Relaxed structures from a DFT study of NO adsorbed on Al-terminated Al3Ta(110)

They can include metastable forms and reference structures, such as a clean host or a free molecule. Learned potentials proposed many of the starting structures, and made any amorphous part.

A slab (Al66NOTa18), relaxed in rev-vdW-DF2 with the first 48 atoms held:
86
Lattice="10.8783 0 0 -2.7196 12.8247 0 0 0 22.5" pbc="T T F"
Al 1.36 2.138 6
Al 4.079 2.138 6
Al 6.799 2.138 6
Al 9.518 2.138 6
Al -1.36 6.412 6
Al 1.36 6.412 6
Al 4.079 6.412 6
Al 6.799 6.412 6
Al -1.36 10.687 6
Al 1.36 10.687 6
Al 4.079 10.687 6
Al 6.799 10.687 6
Al 0 0 7.36
Ta 2.72 0 7.36
Al 5.439 0 7.36
Ta 8.159 0 7.36
Ta 0 4.275 7.36
Al 2.72 4.275 7.36
Ta 5.439 4.275 7.36
Al 8.159 4.275 7.36
Al 0 8.55 7.36
Ta 2.72 8.55 7.36
Al 5.439 8.55 7.36
Ta 8.159 8.55 7.36
Al 1.36 2.138 8.72
Al 4.079 2.138 8.72
Al 6.799 2.138 8.72
Al 9.518 2.138 8.72
Al -1.36 6.412 8.72
Al 1.36 6.412 8.72
Al 4.079 6.412 8.72
Al 6.799 6.412 8.72
Al -1.36 10.687 8.72
Al 1.36 10.687 8.72
Al 4.079 10.687 8.72
Al 6.799 10.687 8.72
Ta 0 0 10.079
Al 2.72 0 10.079
Ta 5.439 0 10.079
Al 8.159 0 10.079
Al 0 4.275 10.079
Ta 2.72 4.275 10.079
Al 5.439 4.275 10.079
Ta 8.159 4.275 10.079
Ta 0 8.55 10.079
Al 2.72 8.55 10.079
Ta 5.439 8.55 10.079
Al 8.159 8.55 10.079
Al 1.359 2.133 11.406
Al 4.075 2.14 11.424
Al 9.514 2.136 11.411
Al 6.795 2.152 11.436
Al 1.363 6.418 11.408
Al 4.079 6.404 11.441
Al 6.799 6.404 11.444
Al 9.514 6.412 11.396
Al -1.358 10.692 11.41
Al 1.361 10.693 11.407
Al 4.081 10.69 11.412
Al 6.798 10.689 11.414
Ta 2.72 0 12.776
Ta 8.159 0.003 12.791
Ta -0.007 4.256 12.763
Ta 8.16 8.54 12.789
Ta 2.721 8.573 12.78
Ta 5.443 4.348 12.911
Al 5.439 0.017 13.005
Al 2.698 4.285 12.973
Al 8.178 4.285 13.006
Al 0.007 8.568 12.988
Al 5.442 8.557 12.976
Al -2.717 12.822 12.999
Al 1.372 2.133 14.046
Al -1.276 6.414 14.019
Al 1.313 6.399 14.046
Al 1.357 10.701 14.046
Al 4.087 2.124 14.085
Al 6.787 2.139 14.105
Al 9.522 2.133 14.052
Al 3.889 6.518 14.134
Al -1.361 10.686 14.05
Al 4.079 10.707 14.055
Al 6.808 10.692 14.06
Al 6.998 6.532 14.226
N 5.316 5.46 14.656
O 6.303 5.78 15.685

A slab (Al66NOTa18), relaxed in rev-vdW-DF2 with the first 48 atoms held:
86
Lattice="10.8783 0 0 -2.7196 12.8247 0 0 0 22.5" pbc="T T F"
Al 1.36 2.138 6
Al 4.079 2.138 6
Al 6.799 2.138 6
Al 9.518 2.138 6
Al -1.36 6.412 6
Al 1.36 6.412 6
Al 4.079 6.412 6
Al 6.799 6.412 6
Al -1.36 10.687 6
Al 1.36 10.687 6
Al 4.079 10.687 6
Al 6.799 10.687 6
Al 0 0 7.36
Ta 2.72 0 7.36
Al 5.439 0 7.36
Ta 8.159 0 7.36
Ta 0 4.275 7.36
Al 2.72 4.275 7.36
Ta 5.439 4.275 7.36
Al 8.159 4.275 7.36
Al 0 8.55 7.36
Ta 2.72 8.55 7.36
Al 5.439 8.55 7.36
Ta 8.159 8.55 7.36
Al 1.36 2.138 8.72
Al 4.079 2.138 8.72
Al 6.799 2.138 8.72
Al 9.518 2.138 8.72
Al -1.36 6.412 8.72
Al 1.36 6.412 8.72
Al 4.079 6.412 8.72
Al 6.799 6.412 8.72
Al -1.36 10.687 8.72
Al 1.36 10.687 8.72
Al 4.079 10.687 8.72
Al 6.799 10.687 8.72
Ta 0 0 10.079
Al 2.72 0 10.079
Ta 5.439 0 10.079
Al 8.159 0 10.079
Al 0 4.275 10.079
Ta 2.72 4.275 10.079
Al 5.439 4.275 10.079
Ta 8.159 4.275 10.079
Ta 0 8.55 10.079
Al 2.72 8.55 10.079
Ta 5.439 8.55 10.079
Al 8.159 8.55 10.079
Al 1.36 2.13 11.406
Al 9.518 2.128 11.408
Al 4.07 2.158 11.446
Al 6.806 2.155 11.447
Al 1.366 6.411 11.414
Al 4.082 6.402 11.437
Al 6.795 6.402 11.438
Al 9.513 6.411 11.414
Al -1.358 10.692 11.408
Al 1.357 10.689 11.407
Al 4.079 10.688 11.408
Al 6.8 10.691 11.408
Ta -0.003 4.248 12.755
Ta 2.714 8.563 12.773
Ta 8.164 8.562 12.777
Ta -0.004 12.815 12.775
Ta 5.442 12.803 12.783
Al 5.438 8.553 12.942
Al 2.693 4.268 13.002
Ta 5.439 4.339 12.971
Al 8.183 4.265 13.004
Al 0 8.554 12.995
Al -2.719 12.823 13.002
Al 2.717 12.813 12.988
Al 1.363 2.134 14.045
Al 9.513 2.131 14.048
Al -1.358 10.684 14.045
Al 1.355 10.688 14.047
Al 4.083 2.081 14.113
Al 6.795 2.079 14.117
Al -1.298 6.389 14.053
Al 1.298 6.392 14.052
Al 3.867 6.506 14.131
Al 7.01 6.505 14.13
Al 4.073 10.686 14.055
Al 6.807 10.683 14.054
N 5.438 5.726 14.773
O 5.438 4.325 15.072

A slab (Al66NOTa18), relaxed in rev-vdW-DF2 with the first 48 atoms held:
86
Lattice="10.8783 0 0 -2.7196 12.8247 0 0 0 22.5" pbc="T T F"
Al 1.36 2.138 6
Al 4.079 2.138 6
Al 6.799 2.138 6
Al 9.518 2.138 6
Al -1.36 6.412 6
Al 1.36 6.412 6
Al 4.079 6.412 6
Al 6.799 6.412 6
Al -1.36 10.687 6
Al 1.36 10.687 6
Al 4.079 10.687 6
Al 6.799 10.687 6
Al 0 0 7.36
Ta 2.72 0 7.36
Al 5.439 0 7.36
Ta 8.159 0 7.36
Ta 0 4.275 7.36
Al 2.72 4.275 7.36
Ta 5.439 4.275 7.36
Al 8.159 4.275 7.36
Al 0 8.55 7.36
Ta 2.72 8.55 7.36
Al 5.439 8.55 7.36
Ta 8.159 8.55 7.36
Al 1.36 2.138 8.72
Al 4.079 2.138 8.72
Al 6.799 2.138 8.72
Al 9.518 2.138 8.72
Al -1.36 6.412 8.72
Al 1.36 6.412 8.72
Al 4.079 6.412 8.72
Al 6.799 6.412 8.72
Al -1.36 10.687 8.72
Al 1.36 10.687 8.72
Al 4.079 10.687 8.72
Al 6.799 10.687 8.72
Ta 0 0 10.079
Al 2.72 0 10.079
Ta 5.439 0 10.079
Al 8.159 0 10.079
Al 0 4.275 10.079
Ta 2.72 4.275 10.079
Al 5.439 4.275 10.079
Ta 8.159 4.275 10.079
Ta 0 8.55 10.079
Al 2.72 8.55 10.079
Ta 5.439 8.55 10.079
Al 8.159 8.55 10.079
Al 1.366 2.131 11.407
Al 4.077 2.13 11.408
Al 6.797 2.139 11.405
Al 9.526 2.133 11.402
Al 1.347 6.408 11.414
Al 4.081 6.407 11.398
Al -1.348 10.683 11.426
Al 1.361 10.687 11.41
Al 4.081 10.692 11.411
Al 6.821 10.689 11.415
Al 6.8 6.415 11.498
Al 9.496 6.418 11.462
Ta 8.155 0.021 12.802
Ta 0.03 4.247 12.766
Ta 5.438 4.278 12.785
Ta 2.711 8.561 12.789
Ta 0.002 12.816 12.78
Al 8.191 4.255 12.889
Ta 8.151 8.548 12.852
Al 5.393 8.614 12.919
Al 0.006 0.01 12.977
Al 5.43 0.002 12.998
Al 2.728 4.264 12.994
Al -0.009 8.517 13.04
Al 1.379 2.13 14.047
Al 4.076 2.134 14.047
Al 4.031 6.416 14.029
Al 9.536 2.148 14.052
Al 6.784 2.152 14.058
Al -1.198 6.302 14.141
Al 1.415 6.378 14.055
Al -1.379 10.701 14.075
Al 1.345 10.688 14.053
Al 4.062 10.711 14.064
Al 6.782 10.733 14.075
Al 6.673 5.998 14.442
O 7.461 7.681 14.68
N 8.24 6.439 15.307
